Relaxed structures from a DFT study of the gas-phase protolysis MoO2Cl2 + CH3CH(CH3)OH → MoO2(CH3CH(CH3)O)Cl + HCl

They can include metastable forms and fragments. Learned potentials proposed many of the starting structures.

A free molecule (3 C, 1 Cl, 7 H, 1 Mo and 3 O atoms, singlet), relaxed in ωB97X-D3(BJ):
15
pbc="F F F"
Mo 0.255 1.178 1.826
C -0.897 0.315 -1.232
H -1.871 0.717 -0.915
H -0.158 1.133 -1.24
H -0.996 -0.06 -2.262
C -0.449 -0.806 -0.304
H -1.194 -1.619 -0.314
C 0.926 -1.36 -0.64
H 1.683 -0.56 -0.605
H 1.21 -2.149 0.072
H 0.923 -1.788 -1.654
O -0.449 -0.338 1.064
Cl -1.333 2.788 1.937
O 1.537 1.739 0.915
O 0.814 0.81 3.352

The reactants' complex (3 C, 2 Cl, 8 H, 1 Mo and 3 O atoms, singlet), relaxed in ωB97X-D3(BJ):
17
pbc="F F F"
Mo -1.614 -0.355 -1.833
Cl -3.384 0.539 -0.597
Cl -2.888 -0.51 -3.7
O -0.337 0.588 -2.339
O -1.077 -1.912 -1.626
C 0.785 0.789 1.93
H 0.557 -0.058 2.595
H 1.819 1.113 2.12
H 0.121 1.632 2.186
C 0.631 0.385 0.473
H 0.842 1.242 -0.188
C 1.498 -0.795 0.078
H 1.364 -1.053 -0.981
H 1.251 -1.677 0.69
H 2.556 -0.538 0.238
O -0.761 0.005 0.244
H -1.36 0.606 0.71
